Relaxed structures from a DFT study of N on O's site in amorphous In-Ga-Zn oxide (In:Ga:Zn = 2:2:1)

They can include metastable forms and reference structures, such as a clean host or a free molecule. Learned potentials proposed many of the starting structures, and made any amorphous part.

A periodic cell (Ga28In28NO97Zn14, charge +1), relaxed in r2SCAN:
168
Lattice="13.0333 0 0 0 13.0333 0 0 0 13.0333" pbc="T T T"
O 0.542 0.32 0.082
O 11.328 2.521 0.077
O 10.635 5.556 0.346
O 1.822 6.425 0.266
O 8.145 11.4 0.283
O 5.4 9.795 0.44
In 11.688 12.352 0.386
Ga 4.476 0.038 0.459
O 2.593 3.392 0.508
O 6.304 0.644 0.848
In 6.935 2.628 0.798
Zn 3.333 10.197 0.768
Zn 12.778 9.402 1.098
In 8.799 5.828 1.225
Ga 6.739 10.825 1.296
O 3.324 1.058 1.583
Ga 3.155 6.49 1.569
O 11.889 7.711 1.57
O 3.522 8.259 1.849
O 12.834 11.163 1.771
O 10.724 0.42 1.946
Ga 11.416 2.175 1.89
In 5.601 8.268 1.935
In 1.421 0.212 2.045
Ga 3.57 2.969 2.015
O 0.237 2.144 2.138
O 7.433 4.324 2.074
O 4.215 5.029 2.061
O 5.314 11.786 2.071
O 7.441 9.325 2.193
O 2.574 11.289 2.289
O 5.364 2.583 2.659
O 10.282 3.393 2.684
O 12.714 5.096 2.729
O 0.958 8.872 2.826
Ga 0.22 6.97 2.866
In 6.342 0.401 2.984
O 8.183 1.352 2.961
Ga 5.856 4.986 2.953
O 9.662 6.326 2.989
O 2.01 6.386 3.068
Ga 10.984 5.025 3.241
Ga 9.42 12.991 3.198
O 6.238 6.797 3.265
Zn 10.662 7.987 3.261
Ga 1.007 10.707 3.256
O 7.996 11.784 3.307
Zn 8.502 3.164 3.416
O 2.757 3.183 3.711
Zn 2.78 8.442 3.748
O 10.057 9.707 3.749
Ga 8.236 9.97 3.749
Zn 0.49 3.481 3.78
O 4.86 9.373 3.836
In 4.053 11.281 3.838
O 0.732 12.499 3.903
O 12.196 7.395 4.367
Zn 4.487 2.563 4.522
In 2.929 5.184 4.567
O 5.044 13.024 4.566
O 5.268 4.586 4.668
O 10.478 12.685 4.707
Zn 12.396 0.376 4.824
O 2.259 10.314 4.767
O 12.423 2.298 4.912
In 5.766 7.921 5.035
O 10.908 4.861 5.087
Zn 10.995 10.688 5.092
O 7.99 3.554 5.197
O 3.563 7.167 5.157
O 7.472 9.227 5.261
O 0.841 4.834 5.365
Ga 9.474 4.29 6.016
In 12.322 6.184 5.995
Ga 6.459 4.188 6.052
O 5.314 2.355 6.23
O 12.631 10.2 6.171
Ga 1.457 10.454 6.447
O 7.328 5.969 6.46
In 5.762 0.28 6.55
O 3.171 4.53 6.561
O 7.797 0.681 6.716
Ga 11.993 2.454 6.683
O 9.811 10.909 6.784
In 9.784 13.004 6.804
O 11.827 0.577 6.932
N 8.584 5.477 7.141
O 5.331 8.191 7.056
O 4.288 11.908 7.068
O 10.274 3.049 7.194
Ga 1.415 4.553 7.186
In 3.005 7.382 7.165
In 8.24 9.427 7.205
O 10.025 8.328 7.262
O 1.396 11.998 7.441
O 1.07 6.442 7.529
O 2.661 9.405 7.469
In 4.058 3.128 7.834
O 0.152 3.29 7.798
O 5.849 4.46 7.821
In 11.39 9.8 7.843
O 11.411 5.991 7.878
O 2.713 1.556 8.006
In 4.723 10.032 7.955
Ga 2.925 12.778 8.048
Ga 9.588 6.758 8.11
In 6.155 6.618 8.273
O 6.815 10.519 8.257
Zn 12.82 12.668 8.378
Ga 7.731 1.137 8.575
O 5.954 0.678 8.722
O 4.076 6.644 8.816
O 7.88 7.725 8.771
O 9.373 0.441 8.868
In 9.649 3.911 9.021
O 2.245 4.226 8.985
O 7.843 2.868 9.278
In 12.787 6.704 9.35
O 12.315 8.685 9.316
O 11.672 11.335 9.261
In 1.247 2.403 9.455
Ga 6.373 3.899 9.561
O 4.822 3.018 9.793
O 9.591 5.853 9.809
O 3.496 12.388 9.793
O 0.352 0.637 9.877
Ga 2.971 5.672 9.87
O 4.767 9.771 10.035
Ga 7.164 10.476 10.091
Zn 10.12 12.209 10.095
Ga 5.171 0.032 10.286
O 6.409 5.601 10.345
O 9.024 10.596 10.268
O 1.647 6.866 10.384
O 10.563 3.067 10.647
In 12.502 10.066 10.846
Zn 3.133 10.529 10.795
In 8.345 7.123 10.901
O 1.28 10.958 10.864
O 6.587 12.045 10.929
O 2.209 1.907 11.291
O 12.088 6.251 11.27
O 7.193 8.934 11.275
In 1.749 12.901 11.358
O 3.471 4.969 11.48
In 4.002 2.852 11.704
O 10.46 0.035 11.812
O 4.87 0.971 11.837
In 5.144 8.622 11.756
Ga 10.065 1.8 11.923
O 0.504 3.864 11.86
In 11.53 4.37 11.957
Ga 1.656 7.782 11.988
O 3.029 8.974 12.14
Ga 5.923 5.517 12.225
O 9.809 8.013 12.242
O 0.02 8.535 12.349
In 9.236 9.993 12.258
Zn 7.563 13.027 12.368
O 8.306 1.816 12.454
Ga 1.918 4.785 12.507
O 11.265 10.52 12.508
O 5.708 3.756 12.623
O 7.671 6.057 12.617
O 3.371 11.846 12.62
Ga 11.441 7.216 12.768
Zn 0.785 2.294 13.027
O 5.074 6.934 13.014

A periodic cell (Ga28In28NO97Zn14, charge +1), relaxed in HSE06:
168
Lattice="13.0333 0 0 0 13.0333 0 0 0 13.0333" pbc="T T T"
Zn 0.79 2.306 0.028
O 0.544 0.333 0.084
O 11.292 2.546 0.095
O 10.641 5.567 0.318
O 1.841 6.415 0.261
O 8.131 11.375 0.278
O 5.395 9.79 0.446
In 11.696 12.362 0.386
Ga 4.463 0.06 0.459
O 2.622 3.388 0.5
In 6.892 2.635 0.781
Zn 3.345 10.216 0.755
O 6.284 0.658 0.859
Zn 12.788 9.395 1.101
In 8.816 5.773 1.202
Ga 6.737 10.81 1.308
O 3.302 1.053 1.593
Ga 3.122 6.472 1.603
O 11.888 7.707 1.563
O 12.848 11.168 1.749
O 10.719 0.413 1.949
Ga 11.4 2.173 1.892
O 3.53 8.224 1.852
In 5.593 8.243 1.91
In 1.411 0.203 2.04
Ga 3.563 2.96 2.021
O 0.219 2.135 2.141
O 7.414 4.314 2.064
O 4.218 5.039 2.059
O 5.32 11.787 2.066
O 7.413 9.309 2.206
O 2.58 11.289 2.288
O 5.345 2.566 2.66
O 10.272 3.386 2.7
O 12.695 5.096 2.748
O 0.95 8.878 2.832
Ga 0.197 6.971 2.874
In 6.339 0.389 2.985
O 8.173 1.325 3.009
Ga 5.849 5.008 2.954
O 9.652 6.304 2.96
O 1.982 6.385 3.087
Ga 1.014 10.713 3.246
Ga 9.417 12.974 3.204
Ga 10.97 5.015 3.258
O 6.215 6.811 3.279
Zn 10.647 7.965 3.251
O 8.005 11.76 3.28
Zn 8.483 3.146 3.418
O 2.75 3.215 3.705
Zn 2.78 8.45 3.745
Ga 8.224 9.956 3.748
Zn 0.477 3.479 3.789
O 4.828 9.37 3.83
O 10.037 9.678 3.764
In 4.057 11.277 3.823
O 0.716 12.501 3.881
O 12.182 7.392 4.373
Zn 4.488 2.615 4.529
In 2.895 5.194 4.586
O 5.082 12.961 4.573
O 5.29 4.582 4.668
O 10.474 12.666 4.71
Zn 12.384 0.381 4.821
O 2.252 10.332 4.762
O 12.42 2.3 4.933
In 5.742 7.95 5.026
O 10.899 4.877 5.098
Zn 10.978 10.664 5.103
O 8.009 3.558 5.21
O 3.545 7.157 5.173
O 7.457 9.231 5.267
O 0.83 4.846 5.382
Ga 6.483 4.207 6.048
Ga 9.483 4.293 6.037
In 12.323 6.184 5.992
O 5.312 2.33 6.224
O 12.628 10.196 6.191
Ga 1.457 10.457 6.442
In 5.764 0.273 6.548
O 3.154 4.462 6.533
O 7.356 5.961 6.485
O 7.797 0.655 6.715
Ga 11.992 2.447 6.702
O 9.807 10.899 6.792
In 9.779 12.981 6.807
O 11.806 0.577 6.938
O 5.337 8.192 7.047
N 8.589 5.481 7.147
O 4.314 11.9 7.099
O 10.297 3.086 7.228
Ga 1.419 4.55 7.194
In 2.997 7.401 7.171
In 8.234 9.42 7.202
O 10.012 8.351 7.307
O 1.41 11.997 7.435
O 1.095 6.438 7.54
O 2.671 9.413 7.452
In 4.071 3.112 7.812
O 0.17 3.273 7.797
O 5.844 4.461 7.798
O 11.438 6.045 7.87
In 11.392 9.803 7.856
O 2.739 1.541 7.995
In 4.735 10.023 7.964
Ga 9.595 6.757 8.108
Ga 2.938 12.764 8.053
In 6.153 6.62 8.266
O 6.824 10.491 8.275
Zn 12.829 12.664 8.371
Ga 7.734 1.134 8.562
O 5.966 0.667 8.725
O 4.074 6.625 8.784
O 7.87 7.711 8.774
O 9.368 0.431 8.855
In 9.631 3.917 9.042
O 2.251 4.22 8.976
O 7.837 2.869 9.254
In 12.801 6.731 9.349
O 12.341 8.707 9.319
O 11.68 11.335 9.262
In 1.288 2.382 9.421
Ga 6.369 3.9 9.532
O 4.825 3.017 9.768
O 9.595 5.859 9.8
O 3.495 12.399 9.803
O 0.379 0.639 9.859
Ga 2.966 5.673 9.853
O 4.72 9.745 10.024
Ga 7.196 10.49 10.097
Zn 10.145 12.237 10.104
Ga 5.171 0.036 10.288
O 6.412 5.59 10.32
O 9.038 10.628 10.292
O 1.657 6.872 10.386
O 10.525 3.089 10.675
In 12.515 10.075 10.849
Zn 3.116 10.535 10.8
In 8.363 7.142 10.89
O 1.271 10.983 10.894
O 6.575 12.04 10.932
O 2.215 1.923 11.273
O 12.093 6.248 11.252
O 7.195 8.942 11.256
In 1.748 12.924 11.359
O 3.458 4.962 11.457
In 4.008 2.863 11.674
In 5.153 8.649 11.748
O 10.47 0.062 11.827
O 4.872 0.987 11.836
Ga 10.043 1.816 11.95
O 0.496 3.87 11.919
In 11.538 4.374 11.952
Ga 1.667 7.779 11.994
Ga 5.964 5.527 12.196
O 9.829 8.038 12.207
O 3.031 8.978 12.152
O 0.028 8.532 12.345
In 9.26 10.009 12.257
Zn 7.544 13.018 12.388
O 8.287 1.812 12.479
Ga 1.934 4.776 12.506
O 11.277 10.544 12.493
O 5.707 3.773 12.598
O 7.719 6.032 12.585
O 3.369 11.872 12.619
Ga 11.446 7.221 12.747
O 5.147 6.959 12.972

A periodic cell (Ga28In28O98Zn14), relaxed in r2SCAN:
168
Lattice="13.0333 0 0 0 13.0333 0 0 0 13.0333" pbc="T T T"
Zn 0.791 2.288 0.047
O 0.544 0.314 0.101
O 11.298 2.551 0.132
O 1.791 6.376 0.251
O 8.136 11.386 0.273
O 10.617 5.552 0.361
O 5.397 9.768 0.425
In 11.692 12.351 0.429
Ga 4.485 0.038 0.469
O 2.527 3.37 0.519
In 6.93 2.631 0.77
Zn 3.335 10.195 0.76
O 6.328 0.652 0.858
Zn 12.794 9.393 1.142
In 8.786 5.834 1.26
Ga 6.73 10.806 1.281
O 3.316 1.046 1.591
Ga 3.117 6.438 1.56
O 11.896 7.698 1.607
O 3.501 8.201 1.818
O 12.842 11.16 1.809
Ga 11.41 2.188 1.943
In 5.588 8.224 1.893
O 10.714 0.431 1.976
Ga 3.541 2.968 2.008
O 4.202 4.976 1.957
O 5.295 11.784 2.013
In 1.427 0.185 2.06
O 7.436 4.283 2.057
O 0.232 2.124 2.155
O 7.426 9.319 2.192
O 2.579 11.254 2.299
O 5.339 2.559 2.649
O 10.287 3.377 2.796
O 12.681 5.073 2.792
Ga 5.819 4.963 2.876
Ga 0.208 6.941 2.898
O 0.963 8.856 2.859
In 6.351 0.381 2.984
O 9.659 6.318 3.022
O 8.178 1.364 3.087
O 1.991 6.336 3.063
O 6.243 6.745 3.148
O 8.013 11.785 3.245
Ga 9.42 13.003 3.238
Zn 10.657 7.976 3.302
Ga 1.025 10.69 3.296
Ga 10.964 5.017 3.35
Zn 8.466 3.192 3.46
O 2.727 3.217 3.701
Zn 2.785 8.402 3.735
Ga 8.222 9.985 3.741
Zn 0.523 3.462 3.801
O 4.834 9.294 3.788
O 10.044 9.695 3.774
In 4.075 11.214 3.83
O 0.75 12.487 3.924
O 12.199 7.391 4.4
Zn 4.51 2.614 4.523
O 5.239 4.54 4.603
In 2.897 5.189 4.624
O 5.189 12.805 4.575
O 10.474 12.663 4.74
O 2.264 10.312 4.805
Zn 12.405 0.338 4.854
O 12.446 2.27 4.918
In 5.757 7.916 5.054
Zn 10.978 10.673 5.125
O 8.001 3.814 5.199
O 10.871 4.948 5.203
O 3.5 7.166 5.177
O 7.418 9.345 5.261
O 0.83 4.832 5.412
Ga 6.552 4.71 5.924
Ga 9.525 4.207 6.133
In 12.358 6.225 6.062
O 6.797 6.504 6.134
O 5.088 2.112 6.216
O 12.614 10.205 6.203
Ga 1.437 10.499 6.478
In 5.798 0.205 6.555
O 3.165 4.498 6.594
O 7.819 0.696 6.735
Ga 12.038 2.393 6.695
O 9.808 10.877 6.828
O 11.861 0.515 6.938
In 9.799 12.996 6.851
O 5.143 8.367 7.087
O 4.25 11.948 7.1
O 10.29 2.867 7.188
Ga 1.419 4.564 7.237
In 3.002 7.498 7.193
O 10.048 8.234 7.228
In 8.243 9.363 7.177
O 1.386 12.077 7.425
O 8.839 5.158 7.529
O 1.094 6.486 7.536
O 2.546 9.478 7.583
O 5.957 4.514 7.688
In 4.121 3.092 7.77
O 0.14 3.28 7.815
In 11.371 9.764 7.87
O 11.49 5.978 7.962
In 4.676 10.132 8.02
O 2.687 1.614 8.12
Ga 2.908 12.848 8.067
In 6.122 6.735 8.164
Ga 9.66 6.703 8.201
O 6.844 10.489 8.277
Zn 12.835 12.668 8.434
Ga 7.738 1.165 8.59
O 7.929 7.668 8.714
O 5.972 0.671 8.751
O 4.09 6.638 8.798
O 9.361 0.417 8.908
In 9.728 3.893 9.045
O 2.147 4.294 9.039
O 7.881 2.885 9.298
O 11.68 11.322 9.276
Ga 6.446 3.993 9.436
In 12.844 6.709 9.406
O 12.23 8.657 9.388
In 1.213 2.453 9.524
O 4.868 3.156 9.717
O 3.496 12.379 9.799
O 0.326 0.666 9.931
Ga 2.996 5.688 9.868
O 9.683 5.878 9.937
O 4.723 9.793 10.069
Ga 7.228 10.469 10.087
Zn 10.145 12.209 10.129
O 6.457 5.648 10.315
O 9.076 10.578 10.305
Ga 5.185 13.019 10.293
O 1.703 6.928 10.386
O 10.615 3.045 10.668
Zn 3.083 10.516 10.804
In 8.337 7.098 10.92
In 12.485 10.065 10.883
O 1.25 10.98 10.869
O 6.603 12.009 10.942
O 7.199 8.911 11.243
O 2.266 1.899 11.292
O 12.198 6.25 11.363
In 1.754 12.916 11.37
O 3.463 4.947 11.473
In 4.057 2.849 11.617
In 5.137 8.619 11.727
O 10.491 0.038 11.843
O 4.917 0.966 11.83
O 0.495 3.797 11.811
Ga 10.084 1.798 11.953
In 11.535 4.379 11.981
Ga 1.652 7.776 12.023
Ga 5.933 5.511 12.179
O 3.013 8.984 12.165
O 9.805 7.999 12.301
In 9.247 9.972 12.296
O 0.029 8.556 12.39
Zn 7.566 13.019 12.367
O 8.319 1.803 12.453
Ga 1.903 4.74 12.473
O 5.712 3.753 12.592
O 7.665 6.043 12.645
O 11.264 10.52 12.555
O 3.363 11.863 12.625
Ga 11.443 7.208 12.81
O 5.064 6.924 12.936

A periodic cell (Ga28In28NO97Zn14, net moment 1 μB), relaxed in r2SCAN:
168
Lattice="13.0333 0 0 0 13.0333 0 0 0 13.0333" pbc="T T T"
Zn 0.723 2.273 0.043
O 0.563 0.29 0.084
O 11.252 2.497 0.11
O 1.785 6.366 0.276
O 8.142 11.35 0.298
Ga 4.532 0.069 0.445
In 7.104 2.647 0.364
In 11.718 12.308 0.43
O 2.441 3.334 0.519
O 10.463 5.529 0.46
O 5.454 9.753 0.544
O 6.392 0.765 0.827
Zn 3.429 10.23 0.783
Zn 12.819 9.373 1.143
In 8.54 5.894 1.404
Ga 6.818 10.807 1.453
O 3.354 1.047 1.599
Ga 3.128 6.373 1.559
O 11.906 7.686 1.641
O 12.887 11.145 1.812
O 10.658 0.358 1.943
Ga 11.389 2.098 1.923
O 7.509 3.987 1.908
O 4.178 4.885 1.873
O 3.624 8.081 1.904
In 5.691 8.096 1.895
In 1.449 0.17 2.039
Ga 3.472 2.971 2.007
O 5.342 11.879 1.992
O 0.208 2.065 2.128
O 7.478 9.216 2.251
O 2.631 11.239 2.293
O 6.642 6.377 2.518
Ga 5.839 4.679 2.711
O 5.273 2.616 2.756
O 10.324 3.283 2.818
O 12.701 5.054 2.761
In 6.271 0.571 2.947
Ga 0.222 6.916 2.915
O 1.007 8.841 2.852
O 2.01 6.32 3.081
O 9.675 6.276 3.068
O 8.018 11.648 3.135
Ga 9.401 12.891 3.243
O 8.177 1.233 3.342
Ga 10.966 4.961 3.276
Ga 1.071 10.675 3.288
Zn 8.488 3.081 3.394
Zn 10.666 7.915 3.356
O 2.667 3.247 3.707
Zn 2.794 8.384 3.729
Zn 0.533 3.464 3.79
O 4.931 9.313 3.765
Ga 8.257 9.911 3.795
In 4.128 11.242 3.811
O 10.068 9.63 3.861
O 0.801 12.469 3.916
O 12.242 7.385 4.426
O 5.197 4.666 4.509
Zn 4.406 2.682 4.576
O 5.219 12.832 4.564
In 2.907 5.239 4.653
O 10.497 12.614 4.727
Zn 12.441 0.307 4.847
O 2.326 10.31 4.798
O 12.516 2.234 4.894
O 7.952 3.884 5.065
O 10.929 4.843 5.148
O 3.498 7.243 5.238
In 5.677 8.134 5.249
Zn 10.999 10.671 5.161
O 0.842 4.859 5.422
O 7.417 9.431 5.354
Ga 6.524 4.806 5.81
Ga 9.499 4.16 6.018
In 12.318 6.183 6.067
O 6.733 6.601 6.089
O 5.078 2.149 6.213
O 12.655 10.211 6.198
In 5.821 0.244 6.54
Ga 1.469 10.536 6.457
Ga 12.036 2.399 6.642
O 3.166 4.524 6.606
In 9.818 0.023 6.84
O 7.83 0.72 6.766
O 11.884 0.513 6.912
O 9.848 10.929 6.88
O 10.258 2.798 7.085
O 4.26 11.993 7.081
Ga 1.403 4.588 7.245
O 5.097 8.431 7.227
In 2.935 7.539 7.262
O 10.075 8.291 7.256
In 8.284 9.451 7.255
O 1.4 12.125 7.382
N 8.955 5.198 7.462
O 6.045 4.57 7.62
O 1.053 6.498 7.575
O 2.534 9.534 7.615
In 4.114 3.117 7.765
O 0.105 3.3 7.788
In 11.437 9.768 7.877
O 11.464 5.947 7.977
Ga 2.913 12.894 8.043
O 2.672 1.652 8.116
In 4.64 10.226 8.106
In 6.101 6.763 8.195
Ga 9.639 6.784 8.228
O 6.825 10.541 8.312
Zn 12.845 12.669 8.411
Ga 7.758 1.174 8.622
O 7.909 7.729 8.711
O 5.982 0.698 8.761
O 4.052 6.609 8.796
O 9.393 0.44 8.927
In 9.753 3.918 9.004
O 2.099 4.307 9.043
O 7.896 2.901 9.31
O 11.736 11.302 9.284
Ga 6.472 4.017 9.376
O 12.206 8.631 9.424
In 1.157 2.473 9.505
In 12.779 6.677 9.485
O 4.87 3.23 9.677
O 3.509 12.385 9.765
O 0.299 0.678 9.912
Ga 2.948 5.694 9.885
O 9.719 5.955 9.956
O 4.718 9.808 10.126
Ga 7.216 10.459 10.113
Zn 10.166 12.162 10.078
O 6.46 5.683 10.236
O 9.067 10.573 10.313
Ga 5.188 13.03 10.286
O 1.667 6.938 10.419
O 10.672 3.08 10.614
In 12.513 10.041 10.911
Zn 3.096 10.538 10.883
O 1.265 10.993 10.858
In 8.35 7.099 10.959
O 6.562 11.982 10.96
O 2.246 1.911 11.247
O 7.21 8.911 11.268
In 1.741 12.933 11.336
O 3.385 4.927 11.482
O 12.156 6.253 11.478
In 4.02 2.868 11.562
O 4.931 1.007 11.809
Ga 10.197 1.72 11.794
O 0.413 3.793 11.827
In 5.162 8.672 11.795
O 10.636 13.011 11.77
In 11.442 4.387 12.072
Ga 5.936 5.539 12.102
Ga 1.674 7.783 12.065
O 8.393 1.657 12.16
O 3.034 8.999 12.247
In 9.256 9.966 12.308
O 9.759 7.994 12.379
O 0.076 8.584 12.409
Zn 7.587 12.921 12.354
O 5.694 3.775 12.478
Ga 1.829 4.724 12.489
O 7.684 5.925 12.582
O 11.272 10.478 12.582
O 3.409 11.886 12.609
O 5.047 6.916 12.863
Ga 11.34 7.149 12.924

A periodic cell (Ga28In28NO97Zn14, net moment 1 μB), relaxed in HSE06:
168
Lattice="13.0333 0 0 0 13.0333 0 0 0 13.0333" pbc="T T T"
O 0.57 0.309 0.089
Zn 0.705 2.297 0.098
O 11.207 2.526 0.138
In 7.069 2.635 0.34
O 1.807 6.354 0.269
O 8.125 11.322 0.3
Ga 4.522 0.099 0.44
O 10.454 5.545 0.439
In 11.737 12.316 0.431
O 2.444 3.327 0.526
O 5.453 9.742 0.549
O 6.361 0.769 0.831
Zn 3.451 10.271 0.77
Zn 12.848 9.359 1.151
In 8.543 5.846 1.39
Ga 6.814 10.79 1.473
O 3.34 1.044 1.611
Ga 3.105 6.336 1.588
O 11.915 7.679 1.638
O 12.912 11.146 1.789
O 10.66 0.345 1.947
Ga 11.368 2.093 1.934
O 7.499 3.949 1.89
O 4.178 4.864 1.861
O 3.659 8.012 1.93
In 5.7 8.056 1.851
In 1.446 0.164 2.037
Ga 3.463 2.966 2.015
O 5.352 11.873 2.003
O 0.185 2.052 2.139
O 7.441 9.199 2.279
O 2.645 11.245 2.297
O 6.652 6.344 2.459
Ga 5.835 4.665 2.694
O 5.26 2.598 2.762
O 12.682 5.048 2.78
In 6.252 0.567 2.948
O 10.317 3.268 2.853
Ga 0.208 6.905 2.928
O 1.016 8.842 2.861
O 9.669 6.253 3.047
O 1.988 6.302 3.092
O 8.036 11.618 3.126
Ga 9.397 12.873 3.243
O 8.159 1.203 3.337
Ga 10.954 4.948 3.302
Ga 1.086 10.68 3.282
Zn 8.47 3.053 3.396
Zn 10.66 7.89 3.353
O 2.663 3.264 3.71
Zn 2.812 8.387 3.728
Zn 0.525 3.463 3.805
O 4.893 9.308 3.786
Ga 8.25 9.893 3.804
In 4.134 11.238 3.81
O 10.052 9.595 3.879
O 0.785 12.471 3.894
O 12.236 7.375 4.435
O 5.208 4.666 4.493
Zn 4.403 2.703 4.58
O 5.231 12.809 4.569
In 2.887 5.245 4.671
O 10.49 12.597 4.728
Zn 12.429 0.312 4.84
O 2.32 10.336 4.798
O 12.51 2.236 4.912
O 7.963 3.89 5.068
O 10.92 4.861 5.166
Zn 10.983 10.649 5.171
O 3.478 7.231 5.254
In 5.664 8.158 5.258
O 0.837 4.87 5.438
O 7.409 9.435 5.367
Ga 6.533 4.825 5.787
Ga 9.503 4.156 6.029
In 12.322 6.183 6.076
O 6.713 6.617 6.065
O 5.085 2.133 6.204
O 12.651 10.211 6.218
In 5.825 0.24 6.536
Ga 1.467 10.535 6.456
O 3.155 4.478 6.59
Ga 12.03 2.391 6.658
O 7.833 0.695 6.759
In 9.812 13.024 6.843
O 11.863 0.511 6.915
O 9.844 10.917 6.887
O 10.27 2.825 7.112
O 4.289 11.987 7.11
O 5.093 8.433 7.228
Ga 1.405 4.59 7.251
In 2.929 7.55 7.266
O 10.073 8.315 7.294
In 8.28 9.444 7.256
O 1.414 12.121 7.382
N 8.973 5.204 7.469
O 6.057 4.585 7.593
O 1.071 6.498 7.582
O 2.544 9.536 7.6
In 4.128 3.103 7.74
O 0.121 3.286 7.781
In 11.441 9.776 7.89
O 11.481 5.991 7.982
Ga 2.925 12.881 8.046
O 2.697 1.641 8.089
In 4.654 10.216 8.113
In 6.097 6.764 8.178
Ga 9.64 6.796 8.234
O 6.834 10.521 8.326
Zn 12.851 12.664 8.402
Ga 7.766 1.174 8.605
O 7.896 7.723 8.686
O 5.999 0.689 8.762
O 4.047 6.596 8.771
O 9.387 0.426 8.912
In 9.742 3.931 9.019
O 2.091 4.31 9.041
O 7.895 2.905 9.28
Ga 6.475 4.026 9.343
O 11.742 11.303 9.288
O 12.247 8.659 9.424
In 1.199 2.453 9.457
In 12.786 6.705 9.49
O 4.879 3.233 9.64
O 3.506 12.407 9.775
O 0.326 0.686 9.889
Ga 2.941 5.699 9.872
O 9.703 5.975 9.95
O 4.67 9.799 10.119
Ga 7.24 10.473 10.118
Zn 10.193 12.19 10.094
O 6.468 5.678 10.211
Ga 5.188 0.004 10.283
O 9.073 10.611 10.346
O 1.67 6.941 10.428
O 10.626 3.108 10.646
In 12.533 10.05 10.916
Zn 3.079 10.557 10.895
O 1.257 11.032 10.9
In 8.359 7.121 10.962
O 6.543 11.975 10.963
O 2.26 1.936 11.214
O 7.204 8.913 11.238
In 1.736 12.972 11.336
In 4.033 2.882 11.518
O 3.372 4.916 11.461
O 12.141 6.259 11.463
O 10.659 0.013 11.785
O 4.934 1.029 11.799
Ga 10.175 1.74 11.825
In 5.164 8.699 11.783
O 0.394 3.801 11.891
In 11.441 4.398 12.08
Ga 5.969 5.548 12.073
Ga 1.69 7.782 12.075
O 8.374 1.639 12.177
O 3.037 9.009 12.264
In 9.284 9.989 12.314
O 5.701 3.787 12.443
O 9.773 8.025 12.359
O 0.092 8.588 12.407
Zn 7.564 12.901 12.369
Ga 1.84 4.71 12.489
O 7.71 5.927 12.563
O 11.287 10.507 12.564
O 3.415 11.917 12.608
O 5.093 6.936 12.812
Ga 11.337 7.156 12.915
